Relaxed surfaces of ZrSiTe (P4/nmm)

Miller indices refer to the conventional cell with roughly a = 3.7 Å, c = 9.5 Å. A slab's termination, or an adsorbate's site, needn't be the most stable one. Unless it was free, the lattice is the bulk crystal's, which may come from another functional.

A (001) slab (2 Si, 2 Te and 2 Zr atoms), relaxed in RPBE:
6
Lattice="3.6849 0 0 0 3.6849 0 0 0 22.0609" pbc="T T F"
Te 2.764 2.764 7.459
Zr 0.921 0.921 8.879
Si 2.764 0.921 11.03
Si 0.921 2.764 11.03
Zr 2.764 2.764 13.182
Te 0.921 0.921 14.602

A (001) slab with N added as an adsorbate (1 N, 4 Si, 4 Te and 4 Zr atoms), relaxed in RPBE with the first 8 atoms held:
13
Lattice="3.6849 3.6849 0 -3.6849 3.6849 0 0 0 22.0609" pbc="T T F"
Te -0.921 2.764 6.209
Te 2.764 2.764 6.209
Zr 0.921 0.921 7.629
Zr 0.921 4.606 7.629
Si -0.921 0.921 9.78
Si -2.764 2.764 9.78
Si 0.921 2.764 9.78
Si -0.921 4.606 9.78
Zr -0.921 2.853 11.981
Zr -0.921 6.359 11.981
N -0.921 4.606 13.123
Te 0.55 0.921 13.742
Te 1.292 4.606 13.742

A (001) slab (4 Si, 4 Te and 4 Zr atoms), relaxed in RPBE with the first 8 atoms held:
12
Lattice="3.6849 3.6849 0 -3.6849 3.6849 0 0 0 22.0609" pbc="T T F"
Te -0.921 2.764 6.209
Te 2.764 2.764 6.209
Zr 0.921 0.921 7.629
Zr 0.921 4.606 7.629
Si -0.921 0.921 9.78
Si -2.764 2.764 9.78
Si 0.921 2.764 9.78
Si -0.921 4.606 9.78
Zr -0.921 2.764 11.937
Zr 2.764 2.764 11.937
Te 0.921 0.921 13.359
Te 0.922 4.606 13.359
